Relaxed surfaces of Rb2Si2O5 (Ibam)

Miller indices refer to the conventional cell with roughly a = 18.7 Å, b = 13.0 Å, c = 5.4 Å. A slab's termination, or an adsorbate's site, needn't be the most stable one. Unless it was free, the lattice is the bulk crystal's, which may come from another functional.

A (110) slab (20 O, 8 Rb and 8 Si atoms), relaxed in r2SCAN:
36
Lattice="5.3665 0 0 2.6833 11.2095 0 0 0 26.5017" pbc="T T F"
Rb 2.683 5.403 7.977
O 5.367 5.257 8.683
Rb 2.683 0.639 8.982
O 5.367 0.36 9.628
Rb 5.367 7.953 9.988
O 5.367 2.97 10.06
Si 5.367 4.601 10.134
O 2.683 7.18 10.107
Si 5.367 1.485 10.75
O 1.343 5.047 10.979
O 4.024 5.047 10.979
Si 2.683 5.975 11.154
O 1.35 1.392 11.684
O 4.016 1.392 11.684
O 5.367 10.288 11.722
Rb 2.683 9.497 11.891
Si 2.683 0.595 12.215
O 2.683 6.601 12.66
O 2.683 0.662 13.842
Si 2.683 6.667 14.287
Rb 5.367 8.975 14.611
O 4.016 5.87 14.818
O 6.717 5.87 14.818
O 2.683 8.184 14.78
Si 2.683 1.288 15.347
O 1.343 2.215 15.523
O 4.024 2.215 15.523
Si 5.367 5.777 15.752
O 2.683 0.082 16.395
Si 5.367 2.661 16.368
O 5.367 4.293 16.441
Rb 2.683 10.519 16.514
O 5.367 6.902 16.874
Rb 2.683 6.623 17.52
O 5.367 2.006 17.819
Rb 2.683 1.859 18.525

A (211) slab (60 O, 24 Rb and 24 Si atoms), relaxed in r2SCAN with the first 40 atoms held:
108
Lattice="11.5262 0 0 5.7128 12.5625 0 0 0 29.2892" pbc="T T F"
O 13.036 12.337 12.236
O 11.693 7.795 12.309
O 3.581 0.817 12.622
O 7.951 8.838 12.694
O 9.885 0.19 12.88
Rb 11.426 4.52 12.89
Rb 6.972 5.757 13.352
Si 14.124 12.537 13.444
Rb 14.77 7.214 13.461
O 1.804 2.515 13.665
Si 11.526 7.905 13.936
Si 2.994 1.503 13.99
Rb 5.358 10.265 14.149
O 9.046 3.634 14.156
O 9.94 8.109 14.256
Si 8.442 8.762 14.255
O 14.094 11.177 14.348
O 7.947 1.21 14.416
O 12.318 9.23 14.488
O 4.486 4.902 14.628
O 12.038 6.581 14.661
O 4.206 2.253 14.801
O 2.43 0.305 14.941
O 8.576 10.273 14.874
Si 8.081 2.721 15.034
O 6.584 3.374 15.033
Rb 11.166 1.218 15.14
O 7.478 7.849 15.133
Si 13.529 9.979 15.299
Si 4.998 3.577 15.354
O 14.72 8.968 15.624
Rb 13.28 4.269 15.828
Si 8.112 11.508 15.845
Rb 9.551 5.725 15.937
Rb 5.097 6.963 16.399
O 6.639 11.293 16.409
O 8.572 2.645 16.595
O 12.943 10.665 16.667
O 4.83 3.688 16.98
O 9.201 11.708 17.053
Rb 9.788 1.985 8.155
O 10.699 4.655 8.155
O 6.178 5.749 8.638
Rb 5.723 2.949 8.783
O 14.073 9.674 8.821
Rb 13.219 4.211 8.877
Rb 4.284 7.508 9.291
O 6.491 11.995 9.442
Si 10.157 4.792 9.637
Si 12.728 9.663 9.555
O 7.871 0.629 9.733
O 8.52 4.955 9.763
O 11.901 8.347 9.791
Si 7.009 5.607 9.979
Si 7.668 11.19 10.015
O 3.158 2.043 10.249
O 7.611 9.635 10.244
O 12.105 10.955 10.224
O 10.593 3.475 10.489
O 10.779 6.099 10.499
Rb 15.655 11.15 10.53
O 8.991 11.889 10.515
O 5.428 0.781 10.718
Si 12.539 12.508 10.69
O 7.301 7.08 10.771
O 13.44 6.374 10.871
Si 12.007 7.068 10.872
Si 3.828 0.836 11.01
O 6.251 4.643 11.035
Rb 11.965 1.439 11.446
Si 7.007 8.54 11.384
Rb 8.198 2.784 11.645
O 5.474 8.838 11.677
Rb 3.752 4.183 11.948
Rb 12.772 7.3 17.342
O 11.049 2.645 17.613
Rb 8.326 8.699 17.644
Rb 16.084 10.044 17.843
Si 9.517 2.942 17.905
O 10.273 6.84 18.255
Si 12.695 10.647 18.279
Si 4.517 4.415 18.417
O 3.083 5.109 18.418
O 9.223 4.403 18.518
O 11.096 10.701 18.571
Si 9.698 11.537 18.599
Rb 0.868 0.333 18.759
O 5.745 5.384 18.79
O 5.931 8.008 18.8
O 13.245 12.156 18.774
O 8.913 1.848 19.045
O 13.365 9.44 19.04
O 4.418 0.528 19.066
Si 8.855 0.293 19.274
Si 9.515 5.875 19.311
O 4.623 3.136 19.498
O 8.003 6.527 19.526
O 8.652 10.854 19.556
Si 3.795 1.819 19.734
Si 6.366 6.69 19.652
O 15.746 12.05 19.847
Rb 12.24 3.975 19.998
Rb 14.831 7.272 20.412
O 2.45 1.808 20.468
Rb 10.801 8.533 20.506
O 10.345 5.733 20.651
O 5.825 6.827 21.134
Rb 6.735 9.498 21.135

A (211) slab (100 O, 40 Rb and 40 Si atoms), relaxed in r2SCAN with the first 40 atoms held:
180
Lattice="11.5262 0 0 5.7128 12.5625 0 0 0 38.0066" pbc="T T F"
O 8.572 2.645 16.595
O 12.943 10.665 16.667
O 4.83 3.688 16.98
O 9.201 11.708 17.053
O 11.134 3.061 17.239
Rb 12.675 7.391 17.249
Rb 8.221 8.628 17.711
Si 9.661 2.845 17.803
Rb 16.019 10.084 17.82
O 3.053 5.385 18.024
Si 4.243 4.374 18.349
Si 12.775 10.776 18.294
Rb 0.894 0.573 18.508
O 10.295 6.504 18.515
O 11.189 10.979 18.615
Si 9.692 11.632 18.614
O 9.63 1.486 18.707
O 9.197 4.08 18.774
O 13.567 12.101 18.847
O 5.735 7.773 18.987
O 13.287 9.451 19.02
O 4.113 0.581 19.232
O 5.455 5.123 19.16
O 3.679 3.176 19.3
Si 9.33 5.592 19.392
O 7.833 6.244 19.392
Rb 12.415 4.088 19.498
O 8.727 10.719 19.492
Si 9.066 0.287 19.658
Si 6.247 6.448 19.712
O 15.969 11.839 19.983
Si 3.648 1.816 20.204
Rb 14.529 7.14 20.187
Rb 10.801 8.596 20.296
O 2.175 1.601 20.768
Rb 6.347 9.833 20.758
O 8.479 0.973 21.026
O 9.821 5.515 20.954
O 6.08 6.559 21.339
O 4.737 2.017 21.412
Rb 9.475 2.36 8.045
O 10.691 4.909 8.232
O 6.161 5.726 8.669
Rb 5.568 2.977 8.791
O 13.988 9.635 8.755
Rb 13.166 4.192 8.875
Rb 4.259 7.526 9.139
O 6.54 11.927 9.418
Si 12.678 9.663 9.549
O 7.838 0.68 9.654
Si 10.147 4.906 9.717
O 8.5 4.985 9.829
O 11.815 8.381 9.843
Si 6.964 5.589 10.028
Si 7.693 11.148 10.069
O 3.105 2.024 10.221
O 12.129 10.982 10.228
O 7.666 9.59 10.294
Rb 15.618 11.218 10.348
O 10.598 3.528 10.46
O 5.395 0.79 10.629
Si 12.528 12.558 10.637
O 10.711 6.16 10.693
O 13.421 6.378 10.749
O 8.956 11.886 10.663
O 7.215 7.053 10.844
Si 12.009 7.095 10.906
Si 3.817 0.864 11.017
O 6.217 4.594 11.06
Rb 11.932 1.422 11.378
Si 6.915 8.538 11.384
O 5.372 8.888 11.531
Rb 8.2 2.768 11.633
Rb 3.691 4.167 11.981
O 13.037 12.474 12.184
O 11.919 7.843 12.37
O 3.697 0.981 12.631
O 7.721 8.857 12.779
O 9.9 0.044 12.866
Rb 11.302 4.432 12.956
Rb 14.785 7.392 13.119
Rb 7.06 5.616 13.417
Si 14.126 12.487 13.416
O 1.727 2.447 13.663
Si 2.963 1.502 14.004
Si 11.493 7.862 13.956
Rb 5.317 10.258 14.048
O 9.871 8.015 14.064
O 9.003 3.602 14.172
O 13.942 11.092 14.235
Si 8.397 8.693 14.268
O 8.035 1.133 14.454
O 4.5 4.872 14.595
O 12.17 9.186 14.631
O 11.972 6.526 14.677
O 2.456 0.194 14.834
O 4.081 2.253 14.918
O 8.619 10.174 14.932
Si 8.065 2.663 15.043
O 6.536 3.229 15.024
Rb 11.15 1.17 15.141
O 7.49 7.765 15.184
Si 13.462 9.947 15.29
Si 4.973 3.551 15.355
O 14.678 8.945 15.546
Rb 13.286 4.268 15.812
Si 8.129 11.46 15.831
Rb 9.526 5.691 15.962
Rb 5.034 6.952 16.364
O 6.644 11.27 16.375
O 12.378 5.953 21.631
Rb 13.989 10.272 21.643
Rb 9.496 11.533 22.045
Rb 11.55 0.393 22.194
Si 10.893 5.764 22.176
O 4.344 8.279 22.46
Si 8.336 1.11 22.652
Si 5.56 7.276 22.717
O 11.532 9.459 22.823
Rb 2.16 3.491 22.866
O 6.773 1.433 22.983
Si 5.244 1.998 22.963
O 9.228 2.408 23.089
O 10.403 7.05 23.074
O 10.853 4.467 23.172
O 7.05 10.698 23.329
O 6.852 8.038 23.376
O 14.522 12.351 23.412
O 5.274 3.528 23.553
Si 10.625 8.531 23.739
O 4.306 1.059 23.835
O 5.081 6.131 23.771
O 9.151 9.209 23.943
Si 10.346 3.16 24.003
Rb 13.706 6.965 23.958
Si 7.529 9.362 24.051
O 11.582 2.214 24.343
Si 4.897 4.737 24.591
Rb 11.962 11.608 24.589
Rb 15.763 9.832 24.887
Rb 2.007 0.229 25.051
O 3.409 4.617 25.141
O 11.302 8.367 25.228
O 9.612 3.68 25.375
O 7.103 9.381 25.637
O 5.986 4.75 25.823
Rb 9.618 0.494 26.026
Rb 5.11 1.894 26.373
O 13.65 8.336 26.476
Rb 12.904 3.24 26.629
Si 12.108 8.686 26.623
O 7.092 0.067 26.946
Si 9.492 3.798 26.989
Si 7.013 10.129 27.101
O 11.807 10.171 27.162
O 10.066 5.338 27.344
O 5.601 10.846 27.258
O 8.311 11.064 27.313
O 7.914 3.872 27.377
Si 6.494 4.666 27.37
O 2.711 1.134 27.547
Rb 3.404 6.006 27.658
O 11.356 7.634 27.712
O 10.204 2.638 27.786
O 6.893 6.242 27.779
Si 11.33 6.076 27.938
Si 12.058 11.635 27.979
O 7.207 8.843 28.164
O 10.522 12.239 28.178
Si 8.875 12.318 28.29
O 5.471 3.981 28.352
Si 6.344 7.56 28.457
O 12.482 5.297 28.589
Rb 14.763 9.697 28.868
Rb 11.67 0.47 29.132
Rb 7.742 1.685 29.215
O 5.034 7.589 29.252
O 12.861 11.498 29.338
O 8.331 12.315 29.775
Rb 3.834 2.302 29.961

A (100) slab (40 O, 16 Rb and 16 Si atoms), relaxed in r2SCAN:
72
Lattice="5.3665 0 0 0 12.7598 0 0 0 35.1616" pbc="T T F"
Rb 0 1.629 7.835
Rb 2.683 11.131 7.835
O 2.683 1.142 8.328
O 0 11.618 8.328
Si 2.683 0.853 9.896
Si 0 11.907 9.896
O 1.342 0 10.327
O 4.025 0 10.327
O 2.683 2.242 10.746
O 0 10.518 10.746
Rb 0 5.247 11.35
Rb 2.683 7.513 11.35
O 2.683 4.717 11.721
O 0 8.042 11.721
Si 2.683 3.164 12.084
Si 0 9.596 12.084
O 1.34 2.772 12.95
O 4.026 2.772 12.95
O 1.343 9.988 12.95
O 4.024 9.988 12.95
Si 0 3.126 13.822
Si 2.683 9.634 13.822
O 0 4.662 14.262
O 2.683 8.098 14.262
Rb 2.683 5.259 14.699
Rb 0 7.501 14.699
O 0 2.187 15.155
O 2.683 10.572 15.155
O 1.342 0 15.744
O 4.025 0 15.744
Si 0 0.865 16.113
Si 2.683 11.895 16.113
Rb 0 4.358 17.17
Rb 2.683 8.402 17.17
O 2.683 5.052 17.525
O 0 7.708 17.525
O 0 1.328 17.636
O 2.683 11.432 17.636
Rb 2.683 2.022 17.992
Rb 0 10.738 17.992
Si 2.683 5.515 19.049
Si 0 7.245 19.049
O 1.342 6.38 19.418
O 4.025 6.38 19.418
O 2.683 4.192 20.007
O 0 8.567 20.007
Rb 0 1.121 20.463
Rb 2.683 11.639 20.463
O 2.683 1.718 20.899
O 0 11.041 20.899
Si 2.683 3.254 21.34
Si 0 9.506 21.34
O 1.343 3.608 22.212
O 4.024 3.608 22.212
O 1.34 9.152 22.212
O 4.026 9.152 22.212
Si 0 3.216 23.077
Si 2.683 9.544 23.077
O 0 1.662 23.441
O 2.683 11.097 23.441
Rb 2.683 1.133 23.812
Rb 0 11.627 23.812
O 0 4.138 24.416
O 2.683 8.622 24.416
O 1.342 6.38 24.835
O 4.025 6.38 24.835
Si 0 5.527 25.265
Si 2.683 7.233 25.265
O 0 5.238 26.833
O 2.683 7.522 26.833
Rb 2.683 4.751 27.327
Rb 0 8.009 27.327

A (010) slab (40 O, 16 Rb and 16 Si atoms), relaxed in r2SCAN:
72
Lattice="5.3665 0 0 0 18.4337 0 0 0 32.8197" pbc="T T F"
Rb 0 1.601 8.049
Rb 2.683 16.833 8.049
O 2.683 1.16 8.563
O 0 17.274 8.563
Si 2.683 0.859 10.131
Si 0 17.574 10.131
O 1.342 0 10.546
O 4.025 0 10.546
O 2.683 2.239 10.992
O 0 16.195 10.992
Rb 0 5.023 11.458
Rb 2.683 13.41 11.458
O 2.683 4.7 11.983
O 0 13.734 11.983
Si 2.683 3.153 12.345
Si 0 15.281 12.345
O 1.336 2.741 13.194
O 4.031 2.741 13.194
O 1.348 15.693 13.194
O 4.019 15.693 13.194
Si 0 3.137 14.059
Si 2.683 15.296 14.059
O 0 4.689 14.435
Rb 0 7.563 14.358
Rb 2.683 10.871 14.358
O 2.683 13.745 14.435
O 2.683 8.025 14.998
O 0 10.409 14.998
Rb 2.683 5.119 15.121
Rb 0 13.315 15.121
O 0 2.237 15.418
O 2.683 16.196 15.418
O 1.342 0 15.84
O 4.025 0 15.84
Si 0 0.841 16.269
Si 2.683 17.593 16.269
Si 2.683 8.376 16.551
Si 0 10.058 16.551
O 1.342 9.217 16.979
O 4.025 9.217 16.979
O 2.683 6.98 17.402
O 0 11.454 17.402
Rb 0 4.098 17.699
Rb 2.683 14.336 17.699
O 0 1.192 17.822
O 2.683 17.242 17.822
O 2.683 4.528 18.385
O 0 13.905 18.385
Rb 2.683 1.654 18.462
Rb 0 16.779 18.462
Si 2.683 6.08 18.761
Si 0 12.354 18.761
O 1.348 6.476 19.625
O 4.019 6.476 19.625
O 1.336 11.958 19.625
O 4.031 11.958 19.625
Si 0 6.064 20.475
Si 2.683 12.37 20.475
O 0 4.517 20.836
O 2.683 13.917 20.836
Rb 2.683 4.194 21.362
Rb 0 14.24 21.362
O 0 6.978 21.828
O 2.683 11.456 21.828
O 1.342 9.217 22.274
O 4.025 9.217 22.274
Si 0 8.357 22.689
Si 2.683 10.076 22.689
O 0 8.057 24.257
O 2.683 10.377 24.257
Rb 2.683 7.616 24.771
Rb 0 10.818 24.771

A (011) slab (60 O, 24 Rb and 24 Si atoms), relaxed in r2SCAN with the first 46 atoms held:
108
Lattice="11.5262 0 0 -3.2141 11.069 0 0 0 30.5817" pbc="T T F"
Si 1.875 1.06 12.204
O 5.449 2.612 12.173
O 0.989 5.961 12.173
O 3.46 0.933 12.561
Rb 9.297 5.396 12.625
O 7.133 7.356 12.738
O 5.922 0.082 12.897
Rb 5.089 9.608 12.979
Si 4.958 1.336 13.075
O 4.731 6.3 13.232
O 1.082 1.441 13.587
Si 0.856 6.406 13.744
Rb -2.489 9.202 13.84
O -0.109 7.66 13.922
O 10.207 0.385 14.081
Rb 8.042 2.346 14.194
O 2.353 6.809 14.258
O 4.824 1.781 14.646
O 0.365 5.129 14.646
Si 3.939 6.681 14.615
Si -0.129 1.264 14.677
O -0.694 2.752 15.035
Rb 1.965 9.601 15.099
O 4.451 8.069 15.211
O 9.329 4.878 15.37
Si -0.724 4.302 15.548
Rb 7.183 6.734 15.453
O 4.106 5.468 15.705
O 0.458 0.609 16.061
Si 5.288 1.776 16.217
Rb 5.693 10.413 16.313
O 6.761 1.199 16.395
O 8.425 9.078 16.554
O 5.258 3.326 16.731
Rb -0.615 7.546 16.667
O 4.199 0.949 17.12
O -0.26 4.297 17.12
Si 4.693 4.814 17.089
Si -2.589 10.466 17.15
O -1.003 10.338 17.508
Rb 8.048 3.732 17.572
O 5.884 5.693 17.685
O 1.459 9.487 17.844
Rb 3.839 7.944 17.926
Si 0.494 10.741 18.022
O 3.482 4.637 18.179
Rb 9.498 0.131 7.863
O 7.316 2.244 7.861
Si 6.071 3.153 8.164
O 2.392 2.637 8.641
O 6.602 8.348 8.627
Rb 2.436 0.001 8.669
O 3.911 8.111 8.789
Rb 9.526 4.127 8.963
O -0.095 2.028 9.138
O 1.5 9.34 9.106
Si 2.397 8.083 9.205
Si 5.381 8.459 9.62
Si 1.2 2.837 9.686
O 5.822 3.442 9.733
O 1.851 6.755 9.846
O 0.735 4.401 9.978
Rb 6.331 0.436 10.091
O 5.233 9.933 10.246
O -0.825 6.504 10.312
Rb 8.644 8.291 10.376
Si 0.605 5.892 10.587
O 5.287 7.323 10.833
O 1.611 2.302 11.193
Rb 10.139 1.029 11.34
O 7.973 2.966 11.305
Si 6.479 3.501 11.268
O -1.8 10.738 11.551
O 6.431 5.059 11.694
Rb 0.574 9.249 11.815
Si 5.91 6.546 12.129
O 8.098 10.927 18.463
Si -0.398 4.698 18.708
Rb 7.787 7.389 18.715
O -1.393 5.919 18.923
Rb 6.958 0.579 19.146
O 5.864 9.7 19.243
O 1.088 5.097 19.261
O -0.884 3.353 19.518
O 3.516 0.077 19.587
Si 2.698 5.045 19.57
Si 7.081 10.62 19.7
O 3.179 6.45 20.143
O 8.064 2.968 20.152
O 9.784 0.972 20.295
Rb 0.662 8.243 20.364
O 5.004 2.115 20.486
Si 9.585 2.592 20.527
O 2.901 3.822 20.644
Rb 6.096 5.097 20.669
Si 4.315 0.627 20.902
O 8.019 9.902 20.871
O 2.16 10.645 21.422
Si 3.908 2.899 21.527
Si 8.303 8.498 21.612
Rb 4.384 8.555 21.558
O 7.06 7.564 21.719
O 3.26 1.41 21.926
O -1.751 8.121 21.906
Rb -0.795 5.475 22.037
O 9.727 2.988 22.072
O 4.705 3.693 22.627
Rb 7 2.072 22.776

A (011) slab (60 O, 24 Rb and 24 Si atoms), relaxed in r2SCAN with the first 46 atoms held:
108
Lattice="11.5262 0 0 -3.2141 11.069 0 0 0 30.5817" pbc="T T F"
Si 1.875 1.06 12.204
O 5.449 2.612 12.173
O 0.989 5.961 12.173
O 3.46 0.933 12.561
Rb 9.297 5.396 12.625
O 7.133 7.356 12.738
O 5.922 0.082 12.897
Rb 5.089 9.608 12.979
Si 4.958 1.336 13.075
O 4.731 6.3 13.232
O 1.082 1.441 13.587
Si 0.856 6.406 13.744
Rb -2.489 9.202 13.84
O -0.109 7.66 13.922
O 10.207 0.385 14.081
Rb 8.042 2.346 14.194
O 2.353 6.809 14.258
O 4.824 1.781 14.646
O 0.365 5.129 14.646
Si 3.939 6.681 14.615
Si -0.129 1.264 14.677
O -0.694 2.752 15.035
Rb 1.965 9.601 15.099
O 4.451 8.069 15.211
O 9.329 4.878 15.37
Si -0.724 4.302 15.548
Rb 7.183 6.734 15.453
O 4.106 5.468 15.705
O 0.458 0.609 16.061
Si 5.288 1.776 16.217
Rb 5.693 10.413 16.313
O 6.761 1.199 16.395
O 8.425 9.078 16.554
O 5.258 3.326 16.731
Rb -0.615 7.546 16.667
O 4.199 0.949 17.12
O -0.26 4.297 17.12
Si 4.693 4.814 17.089
Si -2.589 10.466 17.15
O -1.003 10.338 17.508
Rb 8.048 3.732 17.572
O 5.884 5.693 17.685
O 1.459 9.487 17.844
Rb 3.839 7.944 17.926
Si 0.494 10.741 18.022
O 3.482 4.637 18.179
Rb 9.516 0.149 7.857
O 7.395 2.22 7.891
Si 6.164 3.164 8.153
O 6.602 8.344 8.629
Rb 2.44 0.012 8.667
O 2.397 2.646 8.658
O 3.91 8.121 8.794
Rb 9.544 4.138 8.963
O -0.099 2.029 9.14
O 1.495 9.338 9.107
Si 2.395 8.083 9.207
Si 5.38 8.462 9.622
Si 1.195 2.838 9.689
O 5.858 3.419 9.722
O 1.856 6.751 9.845
O 0.726 4.402 9.981
Rb 6.331 0.436 10.085
O 5.249 9.939 10.242
O -0.821 6.515 10.312
Rb 8.647 8.299 10.377
Si 0.606 5.895 10.587
O 5.282 7.333 10.839
O 1.605 2.304 11.197
Rb 10.135 1.039 11.34
O 7.981 2.976 11.331
Si 6.484 3.499 11.268
O -1.799 10.738 11.551
O 6.421 5.062 11.679
Rb 0.571 9.25 11.814
Si 5.909 6.546 12.128
O 8.099 10.924 18.465
Si -0.398 4.698 18.708
Rb 7.788 7.39 18.712
O -1.392 5.92 18.924
Rb 6.959 0.58 19.144
O 5.864 9.699 19.245
O 1.089 5.1 19.259
O -0.882 3.354 19.52
O 3.516 0.077 19.588
Si 2.698 5.045 19.569
Si 7.081 10.62 19.701
O 3.183 6.448 20.144
O 8.065 2.97 20.152
O 9.785 0.973 20.293
Rb 0.662 8.239 20.361
O 5.003 2.116 20.483
Si 9.585 2.593 20.528
O 2.899 3.82 20.643
Rb 6.102 5.094 20.663
Si 4.316 0.627 20.901
O 8.019 9.904 20.874
O 2.161 10.645 21.422
Si 3.908 2.899 21.524
Si 8.307 8.499 21.61
Rb 4.391 8.552 21.558
O 7.068 7.559 21.709
O 3.261 1.411 21.926
O -1.748 8.124 21.909
Rb -0.804 5.474 22.037
O 9.729 2.985 22.073
O 4.707 3.694 22.624
Rb 7.007 2.068 22.774

A (001) slab (80 O, 32 Rb and 32 Si atoms), relaxed in r2SCAN with the first 64 atoms held:
144
Lattice="12.7598 0 0 0 18.4337 0 0 0 26.6331" pbc="T T F"
Si 3.269 0.862 11.975
O 1.732 1.286 11.975
Rb 11.65 1.7 11.975
O 4.192 2.207 11.975
Si 5.517 3.162 11.975
Rb 2.022 4.194 11.975
O 11.438 4.53 11.975
O 5.058 4.686 11.975
Rb 8.402 5.022 11.975
Si 11.897 6.055 11.975
O 10.572 7.01 11.975
Rb 5.27 7.516 11.975
O 8.112 7.93 11.975
Si 9.649 8.354 11.975
Si 3.11 10.079 11.975
O 4.648 10.503 11.975
Rb 7.49 10.917 11.975
O 2.188 11.424 11.975
Si 0.863 12.379 11.975
Rb 4.357 13.411 11.975
O 7.702 13.747 11.975
O 1.322 13.903 11.975
Rb 10.737 14.239 11.975
Si 7.243 15.271 11.975
O 8.568 16.227 11.975
Rb 1.11 16.733 11.975
O 11.028 17.147 11.975
Si 9.49 17.571 11.975
O 3.648 0 13.317
O 9.112 0 13.317
O 6.38 2.788 13.317
O 0 6.428 13.317
O 2.732 9.217 13.317
O 10.028 9.217 13.317
O 0 12.005 13.317
O 6.38 15.645 13.317
Si 9.49 0.862 14.658
O 11.028 1.286 14.658
Rb 1.11 1.7 14.658
O 8.568 2.207 14.658
Si 7.243 3.162 14.658
Rb 10.737 4.194 14.658
O 1.322 4.53 14.658
O 7.702 4.686 14.658
Rb 4.357 5.022 14.658
Si 0.863 6.055 14.658
O 2.188 7.01 14.658
Rb 7.49 7.516 14.658
O 4.648 7.93 14.658
Si 3.11 8.354 14.658
Si 9.649 10.079 14.658
O 8.112 10.503 14.658
Rb 5.27 10.917 14.658
O 10.572 11.424 14.658
Si 11.897 12.379 14.658
Rb 8.402 13.411 14.658
O 5.058 13.747 14.658
O 11.438 13.903 14.658
Rb 2.022 14.239 14.658
Si 5.517 15.271 14.658
O 4.192 16.227 14.658
Rb 11.65 16.733 14.658
O 1.732 17.147 14.658
Si 3.269 17.571 14.658
O 5.814 3.13 8.189
Rb 10.323 4.271 8.167
Rb 3.943 4.946 8.167
O 12.194 6.087 8.189
O 0.566 12.346 8.189
Rb 8.817 13.488 8.167
Rb 2.437 14.163 8.167
O 6.946 15.304 8.189
O 8.229 2.051 8.962
O 1.849 7.166 8.962
O 10.911 11.268 8.962
O 4.531 16.382 8.962
O 10.83 1.228 9.095
Rb 1.06 1.922 9.053
Rb 7.44 7.294 9.053
O 4.45 7.988 9.095
O 8.31 10.445 9.095
Rb 5.32 11.139 9.053
Rb 11.7 16.511 9.053
O 1.93 17.205 9.095
Si 6.966 3.276 9.235
Si 0.586 5.941 9.235
Si 12.174 12.493 9.235
Si 5.794 15.157 9.235
O 1.427 4.572 9.299
O 7.807 4.645 9.299
O 4.953 13.789 9.299
O 11.333 13.862 9.299
Si 9.342 1.126 9.531
Si 2.962 8.091 9.531
Si 9.798 10.343 9.531
Si 3.418 17.307 9.531
O 9.013 0.092 10.691
O 2.633 9.125 10.691
O 10.127 9.309 10.691
O 3.747 18.342 10.691
O 6.54 2.789 10.767
O 0.16 6.428 10.767
O 12.6 12.006 10.767
O 6.22 15.644 10.767
O 9.102 0.024 16.011
O 3.673 2.674 15.968
O 6.387 2.754 16.011
O 0.007 6.463 16.011
O 10.053 6.543 15.968
O 2.722 9.193 16.011
O 10.038 9.241 16.011
O 2.707 11.891 15.968
O 12.752 11.971 16.011
O 6.372 15.68 16.011
O 9.087 15.759 15.968
O 3.658 18.41 16.011
Si 3.354 1.308 16.91
Si 5.049 3.024 16.918
Si 11.429 6.193 16.918
Si 9.734 7.909 16.91
Si 3.026 10.525 16.91
Si 1.331 12.241 16.918
Si 7.711 15.41 16.918
Si 9.406 17.125 16.91
O 1.874 1.281 17.476
Rb 11.538 1.594 17.545
Rb 1.692 4.299 17.519
O 5.047 4.493 17.497
O 11.427 4.724 17.497
Rb 8.072 4.917 17.519
Rb 5.158 7.623 17.545
O 8.254 7.936 17.476
O 4.506 10.498 17.476
Rb 7.602 10.81 17.545
Rb 4.688 13.516 17.519
O 1.333 13.71 17.497
O 7.713 13.941 17.497
Rb 11.068 14.134 17.519
Rb 1.222 16.84 17.545
O 10.886 17.153 17.476
O 4.657 1.707 17.879
O 11.037 7.51 17.879
O 1.723 10.924 17.879
O 8.103 16.727 17.879

A (321) slab (60 O, 24 Rb and 24 Si atoms), relaxed in r2SCAN with the first 44 atoms held:
108
Lattice="11.5262 0 0 -4.5641 16.0369 0 0 0 26.5219" pbc="T T F"
O 1.227 5.007 11.342
O 6.036 14.41 11.364
O 2.519 0.824 11.488
O 8.193 6.356 11.451
O 3.909 7.567 11.619
O 9.761 2.034 11.656
O 7.354 10.017 11.743
O 5.201 3.383 11.766
Si 4.563 14.356 11.966
Si -0.855 15.976 12.076
O 2.132 9.484 12.162
O -1.61 10.592 12.25
O 7.299 2.022 12.571
O 4.099 15.809 12.565
O 4.921 0.88 12.653
Si 8.797 1.394 12.749
Si 5.713 2.305 12.824
Rb -1.259 4.531 12.802
Rb 5.813 5.847 12.91
Rb 2.469 3.1 13.093
O 4.532 13.293 13.206
Rb 7.323 12.361 13.262
O -1.419 15.081 13.316
Rb -4.209 16.013 13.26
Rb 5.209 9.238 13.429
Rb 1.865 6.49 13.612
Rb 8.937 7.806 13.72
Si 1.964 10.032 13.698
Si -1.119 10.943 13.773
O 2.756 11.457 13.869
O 0.378 10.315 13.951
O -0.985 12.566 13.957
O 9.288 1.745 14.272
O 5.546 2.854 14.36
Si 3.968 12.399 14.446
Si -1.45 14.018 14.556
O 0.323 2.32 14.779
O 2.476 8.955 14.756
O 3.769 4.771 14.903
O -2.084 10.303 14.866
O 5.158 11.514 15.034
O -0.516 5.981 15.071
O 6.451 7.33 15.18
O -2.923 13.964 15.158
Rb 8.251 9.468 7.766
O -0.948 10.898 7.997
Rb 0.333 8.573 8.249
Rb 9.993 4.632 8.3
O 4.076 14.344 8.41
O 0.955 5.661 8.721
O 5.349 10.468 8.673
O 8.637 6.895 8.789
O -1.265 13.513 8.928
Rb 6.618 13.064 9.074
Si 3.911 10.61 9.211
Si -1.204 11.832 9.227
O 3.081 11.939 9.226
O 1.475 14.049 9.172
Si 3.07 13.626 9.355
O 3.131 9.334 9.734
Rb 3.389 4.159 9.877
Si 0.058 13.734 9.925
O -2.588 11.309 9.987
Rb 0.047 0.763 10.106
Rb 6.13 7.95 10.058
Rb 6.84 0.643 10.158
Si 0.722 6.05 10.252
Si 9.118 7.024 10.324
O 0.012 12.145 10.355
O -0.887 6.382 10.493
O 1.425 7.554 10.548
O -2.199 8.7 10.512
O 3.365 13.899 10.943
O -0.144 14.939 10.983
Si 2.681 8.401 11.091
Si -2.71 10.116 11.167
Si 10.388 2.221 15.355
Si 4.997 3.936 15.431
O 3.258 13.436 15.539
O -0.251 14.475 15.579
O 9.877 3.637 16.01
O 6.253 4.783 15.974
O 8.564 5.956 16.029
O 7.665 0.193 16.167
Si -1.441 5.314 16.198
Si 6.955 6.287 16.27
Rb 7.63 11.575 16.416
Rb 0.837 11.695 16.364
O 10.266 1.028 16.535
Rb 1.548 4.387 16.464
Rb 4.289 8.179 16.645
Si 3.056 14.64 16.597
O 4.547 3.003 16.788
Si 0.043 14.748 17.167
O 4.596 0.398 17.296
Si 8.881 0.505 17.295
Si 3.766 1.728 17.311
O 1.639 14.325 17.35
Rb -3.504 15.311 17.448
O 4.378 14.861 17.594
O -0.959 5.443 17.733
O 2.329 1.87 17.849
O 6.722 6.676 17.801
O -0.963 14.03 18.111
Rb 9.21 7.706 18.221
Rb 7.344 3.764 18.273
O 8.625 1.44 18.525
Rb -0.574 2.87 18.756
